Relaxed crystal structures

Er7Ir2Se2 (Imm2), relaxed in r2SCAN:
{"group": "Imm2", "cell": {"a": 3.864, "b": 14.992, "c": 9.124}, "sites": [["Er", "2a", 0, 0, 0], ["Er", "4d", 0, 0.1246, 0.4079], ["Er", "4d", 0, 0.3166, 0.6216], ["Er", "4d", 0, 0.3601, 0.2568], ["Ir", "4d", 0, 0.2399, 0.9227], ["Se", "2a", 0, 0, 0.6549], ["Se", "2b", 0, 0.5, 0.7533]]}

TaIrGe (F-43m), relaxed in r2SCAN:
{"group": "F-43m", "cell": {"a": 5.984}, "sites": [["Ta", "4a", 0, 0, 0], ["Ge", "4b", 0.5, 0.5, 0.5], ["Ir", "4c", 0.25, 0.25, 0.25]]}

VIrGe (F-43m), relaxed in r2SCAN:
{"group": "F-43m", "cell": {"a": 5.798}, "sites": [["V", "4a", 0, 0, 0], ["Ge", "4b", 0.5, 0.5, 0.5], ["Ir", "4c", 0.25, 0.25, 0.25]]}

BiIr2SbSe2 (P21), relaxed in r2SCAN:
{"group": "P2_1", "cell": {"a": 6.287, "b": 6.287, "c": 6.291, "beta": 89.26}, "sites": [["Ir", "2a", 0.9972, 0.991, 0.7347], ["Ir", "2a", 0.5138, 0.0075, 0.2484], ["Sb", "2a", 0.624, 0.6263, 0.376], ["Bi", "2a", 0.87, 0.3726, 0.8783], ["Se", "2a", 0.3796, 0.3809, 0.1331], ["Se", "2a", 0.1207, 0.6221, 0.6262]]}

BiIr2SbS2 (P21), relaxed in r2SCAN:
{"group": "P2_1", "cell": {"a": 6.131, "b": 6.13, "c": 6.136, "beta": 89.34}, "sites": [["Ir", "2a", 0.9895, 0.983, 0.7261], ["Ir", "2a", 0.5219, 0.0155, 0.2411], ["Sb", "2a", 0.6223, 0.6246, 0.3744], ["Bi", "2a", 0.8711, 0.3736, 0.8773], ["S", "2a", 0.3835, 0.3849, 0.1374], ["S", "2a", 0.1171, 0.6188, 0.6293]]}

Bi3Ir8Sb5Se5S3 (R3), relaxed in r2SCAN:
{"group": "R3", "cell": {"a": 8.792, "c": 21.542}, "sites": [["Ir", "3a", 0, 0, 0.9945], ["Ir", "3a", 0, 0, 0.4958], ["Ir", "9b", 0.8237, 0.1548, 0.1694], ["Ir", "9b", 0.821, 0.1524, 0.6684], ["Sb", "3a", 0, 0, 0.3141], ["Sb", "3a", 0, 0, 0.8134], ["Bi", "9b", 0.2492, -0.0045, 0.0637], ["Sb", "9b", 0.2531, 1.0057, 0.5624], ["Se", "3a", 0, 0, 0.1915], ["Se", "3a", 0, 0, 0.6906], ["S", "9b", 0.0841, 0.6688, 0.1044], ["Se", "9b", 0.0909, 0.6785, 0.6034]]}

Bi3Ir8Sb5Se6S2 (R3), relaxed in r2SCAN:
{"group": "R3", "cell": {"a": 8.783, "c": 21.788}, "sites": [["Ir", "3a", 0, 0, 0.9945], ["Ir", "3a", 0, 0, 0.4988], ["Ir", "9b", 0.8286, 0.157, 0.171], ["Ir", "9b", 0.8258, 0.1523, 0.6676], ["Sb", "3a", 0, 0, 0.3109], ["Sb", "3a", 0, 0, 0.8125], ["Bi", "9b", 0.252, 0.0037, 0.0635], ["Sb", "9b", 0.2512, 0.004, 0.5639], ["S", "3a", 0, 0, 0.1933], ["S", "3a", 0, 0, 0.6924], ["Se", "9b", 0.0841, 0.6681, 0.1052], ["Se", "9b", 0.0894, 0.6758, 0.6037]]}

Ge3Ir2Se3 (R-3), relaxed in r2SCAN:
{"group": "R-3", "cell": {"a": 12.156, "c": 14.967}, "sites": [["Ir", "6c", 0, 0, 0.2469], ["Ir", "18f", 0.6678, 0.8308, 0.5824], ["Ge", "18f", 0.8383, 0.0101, 0.1596], ["Ge", "18f", 0.9381, 0.2098, 0.5598], ["Se", "18f", 0.9299, 0.2123, 0.0699], ["Se", "18f", 0.8371, 0.024, 0.6656]]}

Bi3Ir8Sb5Se6S2 (P1), relaxed in r2SCAN:
{"group": "P1", "cell": {"a": 8.83, "b": 8.807, "c": 8.834, "alpha": 59.89, "beta": 59.99, "gamma": 59.87}, "sites": [["Ir", "1a", 0.9955, 0.9955, 0.9955], ["Ir", "1a", 0.5065, 0.501, 0.499], ["Ir", "1a", 1.0025, 0.5081, 0.0148], ["Ir", "1a", 0.0185, 0.9993, 0.5029], ["Ir", "1a", 0.5133, 0.0166, 0.9953], ["Ir", "1a", 0.4985, 0.9997, 0.5132], ["Ir", "1a", 0.5237, 0.4888, 0.9955], ["Ir", "1a", 1.0027, 0.5181, 0.4872], ["Sb", "1a", 0.3201, 0.3155, 0.3114], ["Sb", "1a", 0.8221, 0.818, 0.8146], ["Bi", "1a", 0.3223, 0.816, 0.0581], ["Bi", "1a", 0.0632, 0.3194, 0.8143], ["Bi", "1a", 0.8202, 0.0621, 0.3148], ["Sb", "1a", 0.819, 0.3149, 0.5679], ["Sb", "1a", 0.5771, 0.8152, 0.3112], ["Sb", "1a", 0.3221, 0.562, 0.8155], ["Se", "1a", 0.1984, 0.1937, 0.1922], ["Se", "1a", 0.6985, 0.6933, 0.6904], ["Se", "1a", 0.1975, 0.6929, 0.4338], ["Se", "1a", 0.4411, 0.1931, 0.6901], ["Se", "1a", 0.6967, 0.4393, 0.19], ["S", "1a", 0.7006, 0.1919, 0.9263], ["S", "1a", 0.9334, 0.6955, 0.1902], ["Se", "1a", 0.1971, 0.93, 0.6925]]}

Bi3Ir8Sb5Se6S2 (P1), relaxed in r2SCAN:
{"group": "P1", "cell": {"a": 6.239, "b": 6.327, "c": 12.522, "alpha": 90.14, "beta": 89.81, "gamma": 89.2}, "sites": [["Ir", "1a", 0.005, 0.175, 0.38], ["Ir", "1a", 0.5019, 0.8172, 0.8782], ["Ir", "1a", 0.9889, 0.6622, 0.1191], ["Ir", "1a", 0.5088, 0.3288, 0.6197], ["Ir", "1a", 0.9864, 0.8227, 0.6191], ["Ir", "1a", 0.5095, 0.1705, 0.1143], ["Ir", "1a", 0.0049, 0.3196, 0.8677], ["Ir", "1a", 0.4915, 0.6607, 0.3685], ["Bi", "1a", 0.1234, 0.0466, 0.18], ["Bi", "1a", 0.3759, 0.945, 0.681], ["Sb", "1a", 0.8766, 0.5454, 0.3131], ["Sb", "1a", 0.6239, 0.443, 0.8127], ["Sb", "1a", 0.8761, 0.9409, 0.8136], ["Bi", "1a", 0.6246, 0.0454, 0.3123], ["Sb", "1a", 0.1167, 0.4398, 0.6746], ["Sb", "1a", 0.3801, 0.5498, 0.1734], ["Se", "1a", 0.8703, 0.3043, 0.0586], ["Se", "1a", 0.6273, 0.6855, 0.5592], ["Se", "1a", 0.1222, 0.8029, 0.4285], ["Se", "1a", 0.3761, 0.1867, 0.9265], ["Se", "1a", 0.1273, 0.6852, 0.928], ["Se", "1a", 0.3693, 0.3058, 0.4311], ["S", "1a", 0.8762, 0.1876, 0.5653], ["S", "1a", 0.6227, 0.8027, 0.0645]]}
